Relaxed structures from a DFT study of interstitial Ta in In3AlAs4 (P-43m)

They can include metastable forms and reference structures, such as a clean host or a free molecule. Learned potentials proposed many of the starting structures, and made any amorphous part.

A periodic cell (Al6As24In18Ta, charge -3), relaxed in HSE06:
49
Lattice="-5.9727 -5.9727 5.9727 -5.9727 5.9727 5.9727 -5.9727 0 -11.9455" pbc="T T T"
In -8.797 -0.051 -9.059
As -7.122 1.38 -7.661
As -10.424 -1.303 -7.395
As -10.28 4.292 -7.344
Al -5.881 -0.056 -6.095
In -8.905 2.384 -6.096
In -9.467 -2.965 -5.488
As -7.408 -1.374 -4.652
As -4.626 1.462 -4.527
As -10.617 1.336 -4.426
As -10.971 -5.734 -4.019
In -11.492 -3.002 -3.415
In -5.987 -2.832 -3.007
In -14.871 -0.052 -2.985
In -8.937 -0.067 -2.956
In -3.033 0.056 -3.016
In -6.111 3.059 -2.986
In -11.894 3.188 -2.983
As -10.241 4.656 -1.52
As -10.549 -1.446 -1.404
As -4.519 -1.382 -1.397
As -13.369 1.455 -1.42
As -7.451 1.455 -1.389
As -7.261 -4.321 -1.193
Al -12.001 -0.059 -0.018
Al -5.981 0.054 0.002
In -9.084 2.952 0.048
In -9.038 -2.896 0.115
Ta -15.131 0.271 0.158
As -13.54 -1.669 1.166
As -7.391 -1.362 1.47
As -10.622 1.394 1.501
As -4.537 1.419 1.459
As -7.457 4.527 1.453
In -14.322 0.548 2.751
In -8.971 0.048 3.017
In -5.97 3.019 2.999
In -5.916 -2.864 3.056
As -7.501 -4.407 4.456
As -10.592 -1.375 4.537
As -7.436 1.488 4.561
Al -6.016 -0.006 5.95
In -9.064 -2.941 5.982
In -9.042 2.943 6.044
Al -11.954 0.009 6.063
As -7.338 4.545 7.163
As -7.424 -1.473 7.359
As -10.557 1.402 7.515
Al -11.759 0.226 11.541

A periodic cell (Al6As24In18Ta, charge -2, net moment 1 μB), relaxed in HSE06:
49
Lattice="-5.9727 -5.9727 5.9727 -5.9727 5.9727 5.9727 -5.9727 0 -11.9455" pbc="T T T"
In -8.825 -0.006 -8.988
As -7.184 1.481 -7.617
As -10.419 4.395 -7.467
As -10.431 -1.32 -7.371
Al -5.928 -0.021 -6.081
In -8.94 2.614 -6.066
In -9.459 -3.006 -5.499
As -7.432 -1.377 -4.662
As -10.609 1.402 -4.456
As -4.603 1.466 -4.538
As -10.911 -5.813 -4.013
In -11.487 -3.047 -3.397
In -5.96 -2.792 -3.022
In -14.832 -0.034 -3.047
In -8.936 -0.031 -2.988
In -2.991 0.078 -3.015
In -6.048 3.011 -2.94
In -11.882 3.17 -2.923
As -10.28 4.695 -1.5
As -10.525 -1.442 -1.447
As -4.505 -1.355 -1.413
As -13.372 1.426 -1.412
As -7.464 1.457 -1.381
As -7.22 -4.306 -1.197
Al -11.953 -0.071 -0.046
Al -5.993 0.037 -0.003
In -9.107 2.968 0.032
In -9.031 -2.892 0.084
Ta -15.116 0.21 0.161
As -13.444 -1.612 1.255
As -4.514 1.392 1.424
As -7.468 4.528 1.43
As -7.388 -1.383 1.473
As -10.626 1.402 1.495
In -14.241 0.702 2.678
In -6.011 2.943 2.905
In -8.969 0.046 2.996
In -5.91 -2.87 3.064
As -7.424 -4.462 4.498
As -10.547 -1.387 4.541
As -7.437 1.481 4.549
Al -6.007 5.907 5.744
In -9.014 -2.963 5.971
Al -11.942 -0.018 6.049
Al -6.009 0.012 5.951
In -9.086 2.919 5.995
As -7.448 4.459 7.276
As -7.387 -1.486 7.356
As -10.567 1.401 7.509

A periodic cell (Al6As24In18Ta, charge +1, net moment 4 μB), relaxed in HSE06:
49
Lattice="-5.9727 -5.9727 5.9727 -5.9727 5.9727 5.9727 -5.9727 0 -11.9455" pbc="T T T"
As -7.232 -1.224 -10.352
As -7.392 1.495 -7.437
In -9.001 -2.968 -6.068
Al -11.873 -5.907 -5.998
Al -5.94 0.069 -6.043
In -8.984 2.993 -6.004
As -7.578 -1.213 -4.752
As -10.591 1.464 -4.602
As -10.436 -4.52 -4.542
As -4.523 1.417 -4.53
In -6.249 -2.778 -3.22
In -11.906 -2.973 -3.013
In -14.886 -0.051 -3.027
In -3.001 -0.073 -2.983
In -9.037 0.084 -3.005
In -11.899 3 -2.939
As -4.53 -1.609 -1.465
As -10.503 -1.411 -1.429
As -13.369 1.424 -1.442
As -7.393 1.41 -1.445
As -10.454 4.539 -1.391
In -8.965 -3.072 -0.087
Al -5.916 -0.057 -0.095
Al -11.964 -0.02 0.029
In -8.991 2.888 0.05
As -7.248 -1.627 1.233
As -13.382 -1.478 1.399
As -4.562 1.425 1.367
As -7.452 4.417 1.487
As -10.581 1.402 1.561
In -8.752 -0.213 2.723
In -5.925 -3.093 2.929
In -11.943 -2.971 2.976
In -14.878 -0.05 2.963
In -3.027 0.081 3.007
In -5.998 2.904 3.018
As -7.411 -4.57 4.51
As -10.498 -1.357 4.504
As -4.606 -1.419 4.467
As -13.277 1.373 4.512
As -7.553 1.395 4.536
Ta -10.453 1.487 4.454
In -8.952 -2.971 5.935
Al -6.043 -0.016 5.937
Al -12.04 -0.143 6.076
In -8.719 3.188 6.189
As -10.447 1.377 7.287
As -7.379 -1.472 7.375
As -10.532 -1.428 10.473

A periodic cell (Al6As24In18Ta, charge +1), relaxed in HSE06:
49
Lattice="-5.9727 -5.9727 5.9727 -5.9727 5.9727 5.9727 -5.9727 0 -11.9455" pbc="T T T"
As -7.39 1.416 -7.492
As -10.491 -1.417 -7.263
Al -5.902 0.078 -6.039
In -8.986 2.816 -6.018
Al -11.952 0.045 -5.921
In -8.957 -2.917 -5.708
As -7.292 -1.301 -4.541
As -4.588 1.534 -4.538
As -10.963 -4.879 -4.37
As -10.566 1.473 -4.445
In -11.939 -2.913 -2.98
In -5.951 -2.941 -3.005
In -3.072 0.042 -3.014
In -8.872 0.086 -3.002
In -11.878 3.2 -2.954
As -10.32 -1.498 -1.505
As -13.181 1.287 -1.498
As -10.344 4.681 -1.458
As -4.553 -1.4 -1.42
As -7.396 1.488 -1.379
As -16.457 -1.302 -1.303
Al -11.722 -0.102 -0.097
Al -0.338 -0.053 0.023
Al -5.965 0.035 0.036
In -8.982 3.012 0.029
In -8.876 -2.964 0.102
Ta -14.841 0.328 0.229
As -13.326 -1.527 1.225
As -10.507 1.418 1.44
As -7.352 -1.388 1.509
As -4.552 1.461 1.505
As -7.439 4.564 1.482
In -3.026 -0.041 3.017
In -8.916 0.051 3.011
In -14.699 0.285 3.027
In -6.012 3.024 3.026
In -11.932 -2.913 3.084
In -5.958 -2.928 3.108
As -7.501 -4.517 4.493
As -10.478 -1.362 4.585
As -7.402 1.475 4.603
As -13.213 1.539 4.697
In -8.997 -3.006 5.988
In -9.101 2.908 5.968
Al -11.925 -0.022 6.066
As -7.41 -1.451 7.375
As -7.588 4.406 7.418
As -10.585 1.44 7.505
In -8.94 -0.016 8.878

A periodic cell (Al6As24In18Ta, net moment 3 μB), relaxed in HSE06:
49
Lattice="-5.9727 -5.9727 5.9727 -5.9727 5.9727 5.9727 -5.9727 0 -11.9455" pbc="T T T"
As -7.46 1.39 -7.425
In -8.96 -2.9 -5.967
Al -11.926 -0.033 -5.989
Al -5.999 0.024 -5.959
In -9.031 2.909 -5.983
As -10.782 -4.367 -4.742
As -13.313 -1.51 -4.577
As -7.367 -1.438 -4.528
As -10.561 1.409 -4.51
As -4.593 1.454 -4.526
In -3.04 -0.026 -3.067
In -8.918 0.01 -3.035
In -11.917 3.052 -2.972
In -11.947 -2.972 -2.859
In -5.948 2.963 -2.842
As -10.432 -1.395 -1.462
As -4.565 -1.427 -1.462
As -16.432 -1.326 -1.481
As -13.405 1.369 -1.476
As -7.445 1.414 -1.391
As -10.516 4.558 -1.361
Al -0.097 0.031 -0.083
Al -11.86 -0.003 -0.007
Al -5.981 -0.011 0
In -8.971 2.99 0.047
In -8.986 -2.968 0.055
Ta -14.857 0.033 0.397
As -13.087 -1.707 1.202
As -7.396 -1.425 1.449
As -4.536 1.435 1.395
As -7.38 4.521 1.45
As -10.518 1.44 1.467
In -2.967 -0.015 2.893
In -5.979 -2.978 3.008
In -8.938 0.013 2.983
In -11.99 2.935 3.032
In -5.948 2.957 2.998
In -14.871 -0.003 3.08
As -7.481 -4.558 4.433
As -4.509 -1.401 4.483
As -10.482 -1.387 4.578
As -7.389 1.426 4.559
As -13.376 1.435 4.661
In -8.941 -3.008 5.941
In -8.978 2.996 5.925
Al -11.935 0.001 6.017
As -7.393 4.51 7.346
As -10.535 1.485 7.381
In -8.92 0.003 8.76

A periodic cell (Al6As24In18Ta, charge +2, net moment 3 μB), relaxed in HSE06:
49
Lattice="-5.9727 -5.9727 5.9727 -5.9727 5.9727 5.9727 -5.9727 0 -11.9455" pbc="T T T"
As -7.358 1.398 -7.424
In -8.935 -2.84 -5.956
Al -11.918 0.024 -5.988
In -8.936 2.829 -5.957
Al -5.967 0.025 -5.926
As -13.305 -1.455 -4.583
As -10.531 -4.507 -4.502
As -7.372 -1.393 -4.489
As -10.526 1.401 -4.493
As -4.529 1.461 -4.532
In -11.9 3.098 -3.075
In -2.996 0.019 -2.965
In -11.95 -2.885 -2.875
In -8.93 0.023 -2.944
As -13.31 1.478 -1.45
As -10.462 -1.398 -1.367
As -4.541 -1.409 -1.423
As -7.394 1.452 -1.394
As -10.55 4.525 -1.363
In -8.92 -2.97 0.049
Ta -14.899 0.004 0.01
Al -11.885 0.038 0.015
Al -5.957 0.006 0.015
In -8.948 2.984 0.035
As -1.456 -1.4 1.399
As -4.518 1.45 1.421
As -7.423 4.601 1.42
As -13.366 -1.462 1.492
As -7.367 -1.414 1.453
As -10.493 1.442 1.472
In -6.049 2.961 2.887
In -5.958 -2.975 3
In -8.907 0.019 2.994
In -2.985 0.022 2.975
In -11.916 2.998 3.001
In -11.819 -3.02 3.121
In -14.922 -0.01 3.162
As -7.386 -4.528 4.53
As -4.534 -1.396 4.525
As -10.456 -1.367 4.583
As -13.339 1.471 4.576
As -7.374 1.463 4.56
In -8.964 3 5.947
Al -6.007 -5.939 5.99
In -8.937 -2.991 5.964
Al -11.926 0.02 5.991
As -10.507 1.467 7.404
In -8.913 -0.008 8.815
As -10.494 -1.449 10.494

A periodic cell (Al6As24In18Ta, charge +5), relaxed in DD-RSH-CAM:
49
Lattice="-5.9727 -5.9727 5.9727 -5.9727 5.9727 5.9727 -5.9727 0 -11.9455" pbc="T T T"
As -7.347 1.37 -7.477
In -8.947 -2.719 -5.986
In -8.94 2.753 -5.987
Al -5.963 0.03 -5.945
As -10.456 -4.565 -4.576
As -4.518 1.459 -4.586
As -7.343 -1.393 -4.499
As -10.538 1.367 -4.501
In -11.827 3.148 -3.145
In -8.898 0.026 -2.967
In -3.021 -0.002 -2.995
In -12.026 -2.825 -2.867
In -5.806 2.872 -2.853
As -4.558 -1.408 -1.454
As -16.425 -1.398 -1.417
As -10.419 -1.426 -1.426
As -13.403 1.412 -1.423
As -7.402 1.451 -1.412
As -10.555 4.491 -1.349
In -8.892 -2.973 0.041
Ta -14.913 0.016 -0.015
Al -11.758 0.025 -0.001
Al -5.961 0 -0.016
Al -0.159 0.021 -0.03
In -8.914 2.978 0.038
As -13.41 -1.395 1.396
As -7.36 -1.409 1.428
As -1.497 -1.427 1.401
As -4.515 1.446 1.381
As -7.406 4.604 1.426
As -10.47 1.451 1.464
In -6.104 2.874 2.822
In -3.019 0.027 2.94
In -5.98 -2.987 2.956
In -8.894 0.001 2.969
In -11.905 2.986 2.983
In -14.925 -0.007 3.241
As -7.417 -4.522 4.478
As -10.483 -1.368 4.518
As -4.576 -1.391 4.47
As -13.314 1.474 4.566
As -7.395 1.466 4.556
In -8.978 -2.999 5.903
Al -5.958 0.03 5.915
In -8.997 3.002 5.904
Al -11.931 -0.013 5.959
As -7.34 -1.481 7.291
As -10.543 1.471 7.35
In -8.936 -0.01 8.682

A periodic cell (Al6As24In18Ta, charge +4, net moment 1 μB), relaxed in DD-RSH-CAM:
49
Lattice="-5.9727 -5.9727 5.9727 -5.9727 5.9727 5.9727 -5.9727 0 -11.9455" pbc="T T T"
As -7.353 1.381 -7.432
In -8.942 -2.744 -5.958
In -8.941 2.796 -5.958
Al -5.954 0.027 -5.92
As -4.515 1.463 -4.554
As -10.489 -4.536 -4.533
As -7.338 -1.396 -4.475
As -10.529 1.383 -4.482
In -11.85 3.121 -3.089
In -3.006 0.012 -2.968
In -12.002 -2.854 -2.853
In -8.899 0.025 -2.947
In -5.832 2.895 -2.847
As -16.458 -1.403 -1.404
As -10.432 -1.411 -1.401
As -4.541 -1.405 -1.424
As -13.36 1.439 -1.407
As -7.399 1.449 -1.385
As -10.538 4.507 -1.341
Ta -14.909 0.025 0.014
Al -11.79 0.028 0.031
Al -5.956 0 0.013
Al -0.117 0.03 0.004
In -8.904 -2.962 0.051
In -8.909 2.993 0.059
As -13.373 -1.406 1.439
As -1.476 -1.412 1.433
As -4.507 1.446 1.408
As -7.365 -1.408 1.452
As -10.464 1.456 1.48
As -7.393 4.6 1.46
In -6.064 2.893 2.876
In -5.979 -2.985 2.987
In -8.897 0.011 2.995
In -3.01 0.026 2.974
In -11.896 2.984 3.015
In -14.921 0.009 3.225
As -7.41 -4.518 4.52
As -10.483 -1.369 4.547
As -4.571 -1.391 4.508
As -13.318 1.473 4.593
As -7.387 1.464 4.581
In -8.967 -2.982 5.938
In -8.973 3.013 5.944
Al -11.926 -0.003 5.991
Al -5.958 0.027 5.955
As -7.347 -1.467 7.347
As -10.529 1.477 7.382
In -8.936 0.007 8.754

A periodic cell (Al6As24In18Ta, charge +3, net moment 2 μB), relaxed in DD-RSH-CAM:
49
Lattice="-5.9727 -5.9727 5.9727 -5.9727 5.9727 5.9727 -5.9727 0 -11.9455" pbc="T T T"
As -7.416 -1.418 -10.499
As -7.373 1.378 -7.409
In -8.949 -2.755 -5.952
Al -11.923 0.026 -5.987
In -8.936 2.848 -5.967
Al -5.954 0.024 -5.919
As -13.309 -1.461 -4.583
As -10.497 -4.494 -4.529
As -7.34 -1.398 -4.474
As -10.504 1.395 -4.507
As -4.526 1.474 -4.544
In -11.857 3.064 -3.062
In -8.907 0.021 -2.954
In -3.003 0.022 -2.97
In -11.994 -2.912 -2.868
In -5.86 2.916 -2.84
As -10.454 -1.415 -1.42
As -4.538 -1.403 -1.423
As -7.405 1.44 -1.377
As -13.381 1.469 -1.404
As -10.538 4.52 -1.357
In -8.918 -2.955 0.042
Ta -14.905 0.003 0.014
Al -11.809 0.008 0.032
Al -5.952 0.004 0.02
Al -0.076 0.024 0.011
In -8.922 3.003 0.046
As -4.506 1.455 1.415
As -7.397 4.608 1.444
As -13.324 -1.41 1.463
As -7.365 -1.412 1.451
As -10.471 1.458 1.468
In -6.07 2.912 2.884
In -5.972 -2.99 2.987
In -8.903 0.016 2.99
In -3 0.017 2.974
In -11.902 2.982 3.018
In -14.934 0.009 3.176
As -7.397 -4.528 4.528
As -4.569 -1.391 4.505
As -10.477 -1.369 4.555
As -13.339 1.467 4.582
As -7.391 1.46 4.582
In -8.945 -2.978 5.948
Al -11.922 0.016 5.986
In -8.959 3.025 5.954
As -10.509 1.475 7.388
In -8.945 -0.023 8.782
As -10.518 -1.417 10.506

A periodic cell (Al6As24In18Ta, charge +2, net moment 1 μB), relaxed in DD-RSH-CAM:
49
Lattice="-5.9727 -5.9727 5.9727 -5.9727 5.9727 5.9727 -5.9727 0 -11.9455" pbc="T T T"
In -8.972 0.066 -8.913
As -7.341 1.494 -7.437
As -10.496 -1.345 -7.323
In -8.958 -2.947 -5.937
Al -11.931 0.085 -5.943
Al -5.976 0.085 -5.938
In -8.949 2.887 -5.943
As -7.411 -1.347 -4.559
As -4.552 1.509 -4.524
As -10.561 1.496 -4.449
As -10.743 -4.807 -4.304
In -5.989 -2.912 -3.03
In -11.903 -2.833 -2.953
In -3.036 0.036 -2.96
In -8.932 0.068 -2.972
In -11.971 3.141 -2.959
As -13.136 1.176 -1.597
As -10.341 -1.479 -1.394
As -4.58 -1.399 -1.422
As -16.442 -1.33 -1.364
As -7.381 1.475 -1.413
As -10.538 4.503 -1.272
Al -11.734 -0.045 -0.021
Al -5.967 0.034 0.031
Ta -14.924 0.277 0.032
In -8.84 -3.015 0.079
Al -0.199 -0.05 0.085
In -8.932 2.938 0.081
As -13.406 -1.332 1.427
As -7.448 4.613 1.442
As -1.593 -1.482 1.457
As -7.351 -1.402 1.485
As -10.505 1.427 1.498
As -4.55 1.473 1.471
In -6.035 3.04 2.947
In -8.894 0.034 3.022
In -11.863 -2.931 3.088
In -5.94 -2.913 3.091
In -14.944 -0.016 3.263
As -7.396 -4.546 4.539
As -10.456 -1.356 4.597
As -13.282 1.471 4.564
As -7.376 1.508 4.585
In -8.971 -3.035 5.951
Al -11.94 0.005 6.006
In -9.063 2.957 5.951
As -7.367 -1.471 7.309
As -10.592 1.471 7.442
In -8.928 -0.011 8.746

A periodic cell (Al6As24In18Ta, charge +1, net moment 2 μB), relaxed in DD-RSH-CAM:
49
Lattice="-5.9727 -5.9727 5.9727 -5.9727 5.9727 5.9727 -5.9727 0 -11.9455" pbc="T T T"
As -7.307 -1.354 -10.456
As -7.399 1.435 -7.426
In -8.988 -3.027 -6.036
Al -5.951 0.027 -6.008
In -8.984 2.968 -6.012
As -7.499 -1.352 -4.652
As -13.344 -1.479 -4.561
As -10.556 1.419 -4.6
As -4.538 1.454 -4.566
As -10.483 -4.563 -4.539
In -6.096 -2.773 -3.077
In -11.913 -3.005 -2.994
In -8.996 0.046 -3.001
In -2.951 0.044 -3.035
In -11.92 2.949 -2.971
As -4.53 -1.339 -1.463
As -10.51 -1.419 -1.444
As -13.366 1.394 -1.441
As -7.422 1.46 -1.444
As -10.508 4.531 -1.426
In -8.952 -3.045 -0.107
Al -11.949 -0.034 0.023
Al -5.959 0.053 -0.048
In -9.034 2.924 0.032
As -7.26 -1.576 1.259
As -13.384 -1.479 1.387
As -4.553 1.464 1.401
As -10.551 1.361 1.531
As -7.464 4.437 1.477
In -8.764 -0.188 2.755
In -5.882 -3.047 2.935
In -11.939 -2.952 2.98
In -14.896 -0.063 2.957
In -3.005 0.038 2.965
In -6.004 2.932 3.031
As -7.38 -4.517 4.51
As -4.544 -1.427 4.502
As -10.503 -1.327 4.506
As -13.304 1.329 4.532
As -7.507 1.353 4.523
Ta -10.465 1.499 4.457
In -8.959 -2.95 5.929
Al -6.016 -0.04 5.939
In -8.86 3.194 6.035
Al -12.042 -0.128 6.078
As -10.478 1.344 7.305
In -8.917 -0.055 8.917
As -10.527 -1.432 10.482
Al -11.911 0.034 11.904

A periodic cell (Al6As24In18Ta, net moment 1 μB), relaxed in DD-RSH-CAM:
49
Lattice="-5.9727 -5.9727 5.9727 -5.9727 5.9727 5.9727 -5.9727 0 -11.9455" pbc="T T T"
As -7.401 1.41 -7.494
As -10.441 -1.449 -7.219
Al -5.881 0.098 -6.069
In -9.019 2.796 -6.012
Al -11.954 0.012 -5.931
In -8.841 -2.945 -5.645
As -7.242 -1.235 -4.531
As -4.59 1.537 -4.548
As -10.983 -4.93 -4.403
As -10.606 1.462 -4.443
In -3.072 0.034 -3.053
In -11.922 -2.956 -3.002
In -5.942 -2.914 -2.989
In -8.899 0.085 -3.005
In -11.88 3.221 -2.933
As -13.258 1.329 -1.558
As -10.382 -1.458 -1.494
As -10.31 4.723 -1.48
As -4.531 -1.386 -1.403
As -7.408 1.474 -1.37
As -16.456 -1.32 -1.326
As -7.2 -4.374 -1.192
Al -11.847 -0.053 -0.093
Al -0.335 -0.066 -0.05
Al -5.97 0.032 0.035
In -9.017 3.011 0.019
In -8.913 -2.911 0.108
Ta -14.831 0.303 0.328
As -13.306 -1.597 1.225
As -10.551 1.417 1.433
As -7.348 -1.373 1.521
As -4.554 1.434 1.494
As -7.444 4.53 1.473
In -3.023 -0.071 3.014
In -8.933 0.07 3.006
In -5.959 3.035 3.034
In -11.941 -2.924 3.086
In -5.938 -2.911 3.13
In -14.588 0.352 3.05
As -7.516 -4.517 4.455
As -10.491 -1.353 4.59
As -7.386 1.466 4.594
In -9.003 -3.022 5.977
In -9.096 2.879 5.976
Al -11.938 -0.035 6.085
As -7.408 -1.48 7.359
As -7.573 4.407 7.391
As -10.608 1.429 7.507
In -8.924 -0.003 8.859

A periodic cell (Al6As24In18Ta, charge -1), relaxed in DD-RSH-CAM:
49
Lattice="-5.9727 -5.9727 5.9727 -5.9727 5.9727 5.9727 -5.9727 0 -11.9455" pbc="T T T"
As -7.374 1.377 -7.534
As -10.381 -1.5 -7.232
Al -5.878 0.093 -6.064
Al -11.932 -0.061 -5.958
In -9.015 2.717 -6.024
In -8.656 -2.958 -5.673
As -10.882 -4.716 -4.636
As -7.225 -1.182 -4.462
As -10.616 1.392 -4.47
In -3.073 0.003 -3.068
In -11.872 -2.952 -2.978
In -5.939 -2.943 -2.989
In -11.876 3.152 -2.954
In -8.967 0.058 -2.937
As -13.322 1.304 -1.707
As -10.338 4.702 -1.499
As -10.519 -1.355 -1.367
As -4.52 -1.403 -1.404
As -7.39 1.454 -1.377
As -16.419 -1.362 -1.346
As -7.261 -4.378 -1.223
Al -0.257 -0.071 -0.08
Al -5.96 0.009 0.034
In -8.951 3.046 -0.009
In -8.941 -2.865 0.079
Al -12.017 0.124 0.091
Ta -14.699 0.318 0.31
As -13.375 -1.7 1.24
As -10.528 -4.451 1.403
As -10.466 1.476 1.447
As -7.329 -1.398 1.526
As -4.536 1.413 1.466
As -7.397 4.541 1.466
In -11.946 -2.955 3.041
In -3.01 -0.098 2.987
In -8.907 0.053 3.007
In -14.626 0.322 3.005
In -5.924 3.013 3.026
In -5.912 -2.947 3.128
As -7.508 -4.554 4.426
As -10.504 -1.37 4.56
As -7.351 1.432 4.585
In -8.996 -3.045 5.934
Al -11.943 -0.01 6.039
In -9.031 2.895 5.961
As -7.396 -1.543 7.33
As -10.6 1.442 7.439
As -7.506 4.426 7.368
In -8.962 -0.053 8.77

A periodic cell (Al6As24In18Ta, charge -3), relaxed in DD-RSH-CAM:
49
Lattice="-5.9727 -5.9727 5.9727 -5.9727 5.9727 5.9727 -5.9727 0 -11.9455" pbc="T T T"
In -8.79 -0.052 -9.06
As -7.117 1.384 -7.66
As -10.417 -1.301 -7.389
As -10.285 4.289 -7.346
Al -5.876 -0.055 -6.102
In -8.91 2.378 -6.092
In -9.458 -2.969 -5.489
As -7.403 -1.37 -4.665
As -4.635 1.46 -4.529
As -10.628 1.336 -4.418
As -10.969 -5.732 -4.023
In -11.494 -3.006 -3.409
In -5.99 -2.829 -3.008
In -14.869 -0.051 -2.985
In -8.938 -0.072 -2.958
In -3.035 0.057 -3.018
In -6.112 3.06 -2.981
In -11.897 3.196 -2.978
As -10.232 4.668 -1.527
As -10.562 -1.443 -1.403
As -4.521 -1.38 -1.394
As -13.371 1.467 -1.417
As -7.452 1.451 -1.386
As -7.255 -4.318 -1.184
Al -12.011 -0.056 -0.018
Al -5.981 0.054 0.001
In -9.088 2.951 0.047
In -9.044 -2.895 0.116
Ta -15.127 0.259 0.151
As -13.541 -1.67 1.17
As -7.459 4.528 1.448
As -7.388 -1.36 1.466
As -10.631 1.391 1.498
As -4.539 1.412 1.459
In -14.314 0.542 2.758
In -8.97 0.049 3.015
In -5.973 3.017 2.996
In -5.913 -2.861 3.059
As -7.499 -4.408 4.458
As -10.593 -1.371 4.539
As -7.431 1.484 4.566
In -9.065 -2.942 5.985
Al -6.012 -0.007 5.952
In -9.042 2.942 6.045
Al -11.954 0.007 6.065
As -7.329 4.551 7.153
As -7.417 -1.474 7.36
As -10.561 1.4 7.516
Al -11.757 0.223 11.533

A periodic cell (Al6As24In18Ta, charge -2, net moment 1 μB), relaxed in DD-RSH-CAM:
49
Lattice="-5.9727 -5.9727 5.9727 -5.9727 5.9727 5.9727 -5.9727 0 -11.9455" pbc="T T T"
In -8.819 -0.005 -8.987
As -7.179 1.487 -7.614
As -10.424 4.393 -7.473
As -10.424 -1.318 -7.364
Al -5.924 -0.02 -6.089
In -8.947 2.612 -6.063
In -9.452 -3.012 -5.501
As -7.428 -1.375 -4.676
As -10.619 1.401 -4.45
As -4.611 1.463 -4.54
As -10.91 -5.813 -4.014
In -11.488 -3.054 -3.392
In -5.962 -2.789 -3.022
In -14.828 -0.034 -3.049
In -8.935 -0.035 -2.993
In -2.99 0.081 -3.016
In -6.049 3.012 -2.936
In -11.883 3.177 -2.915
As -10.269 4.71 -1.506
As -10.537 -1.439 -1.449
As -4.505 -1.35 -1.411
As -13.374 1.437 -1.408
As -7.466 1.453 -1.378
As -7.215 -4.303 -1.188
Al -11.962 -0.07 -0.046
Al -5.994 0.036 -0.004
In -9.112 2.968 0.03
In -9.037 -2.891 0.084
Ta -15.114 0.194 0.151
As -13.446 -1.611 1.261
As -4.515 1.385 1.422
As -7.47 4.528 1.424
As -7.386 -1.382 1.469
As -10.636 1.399 1.492
In -14.237 0.698 2.683
In -6.013 2.94 2.902
In -8.969 0.048 2.994
In -5.907 -2.865 3.066
As -7.42 -4.461 4.501
As -10.547 -1.382 4.544
As -7.433 1.477 4.555
Al -6.005 5.907 5.739
In -9.015 -2.963 5.973
Al -6.006 0.01 5.953
In -9.088 2.917 5.996
Al -11.943 -0.021 6.051
As -7.441 4.461 7.271
As -7.377 -1.49 7.357
As -10.573 1.397 7.511

A periodic cell (Al6As24In18Ta, charge +1, net moment 2 μB), relaxed in DD-RSH-CAM:
49
Lattice="-5.9727 -5.9727 5.9727 -5.9727 5.9727 5.9727 -5.9727 0 -11.9455" pbc="T T T"
As -7.232 -1.224 -10.352
As -7.392 1.495 -7.437
In -9.001 -2.968 -6.068
Al -11.873 -5.907 -5.998
Al -5.94 0.069 -6.043
In -8.984 2.993 -6.004
As -7.578 -1.213 -4.752
As -10.591 1.464 -4.602
As -10.436 -4.52 -4.542
As -4.523 1.417 -4.53
In -6.249 -2.778 -3.22
In -11.906 -2.973 -3.013
In -14.886 -0.051 -3.027
In -3.001 -0.073 -2.983
In -9.037 0.084 -3.005
In -11.899 3 -2.939
As -4.53 -1.609 -1.465
As -10.503 -1.411 -1.429
As -13.369 1.424 -1.442
As -7.393 1.41 -1.445
As -10.454 4.539 -1.391
In -8.965 -3.072 -0.087
Al -5.916 -0.057 -0.095
Al -11.964 -0.02 0.029
In -8.991 2.888 0.05
As -7.248 -1.627 1.233
As -13.382 -1.478 1.399
As -4.562 1.425 1.367
As -7.452 4.417 1.487
As -10.581 1.402 1.561
In -8.752 -0.213 2.723
In -5.925 -3.093 2.929
In -11.943 -2.971 2.976
In -14.878 -0.05 2.963
In -3.027 0.081 3.007
In -5.998 2.904 3.018
As -7.411 -4.57 4.51
As -10.498 -1.357 4.504
As -4.606 -1.419 4.467
As -13.277 1.373 4.512
As -7.553 1.395 4.536
Ta -10.453 1.487 4.454
In -8.952 -2.971 5.935
Al -6.043 -0.016 5.937
Al -12.04 -0.143 6.076
In -8.719 3.188 6.189
As -10.447 1.377 7.287
As -7.379 -1.472 7.375
As -10.532 -1.428 10.473

A periodic cell (Al6As24In18Ta, charge +1), relaxed in DD-RSH-CAM:
49
Lattice="-5.9727 -5.9727 5.9727 -5.9727 5.9727 5.9727 -5.9727 0 -11.9455" pbc="T T T"
As -7.374 1.428 -7.502
As -10.49 -1.406 -7.234
Al -5.894 0.083 -6.054
In -8.998 2.8 -6.025
Al -11.96 0.054 -5.912
In -8.977 -2.957 -5.7
As -7.296 -1.303 -4.58
As -4.601 1.535 -4.538
As -10.583 1.48 -4.435
As -10.947 -4.921 -4.349
In -11.913 -2.911 -3.009
In -5.951 -2.917 -3.018
In -8.858 0.091 -3.023
In -3.065 0.054 -3.016
In -11.88 3.225 -2.938
As -10.304 -1.497 -1.516
As -13.169 1.29 -1.493
As -10.32 4.705 -1.465
As -4.554 -1.386 -1.418
As -7.394 1.48 -1.373
As -16.473 -1.294 -1.299
Al -11.714 -0.115 -0.107
Al -0.356 -0.064 0.038
Al -5.969 0.032 0.04
In -9.002 3.001 0.023
In -8.88 -2.972 0.103
Ta -14.826 0.275 0.194
As -13.314 -1.541 1.228
As -10.522 1.406 1.441
As -7.352 -1.389 1.506
As -4.566 1.454 1.512
As -7.455 4.563 1.468
In -3.029 -0.038 3.031
In -8.908 0.062 3.011
In -14.654 0.297 3.01
In -6.018 3.039 3.021
In -11.923 -2.908 3.105
In -5.956 -2.906 3.127
As -7.49 -4.515 4.505
As -10.468 -1.347 4.597
As -7.397 1.485 4.612
As -13.19 1.551 4.702
In -9.004 -3.014 5.997
In -9.127 2.894 5.966
Al -11.933 -0.03 6.068
As -7.414 -1.446 7.37
As -7.61 4.395 7.424
As -10.614 1.437 7.515
In -8.94 -0.003 8.872
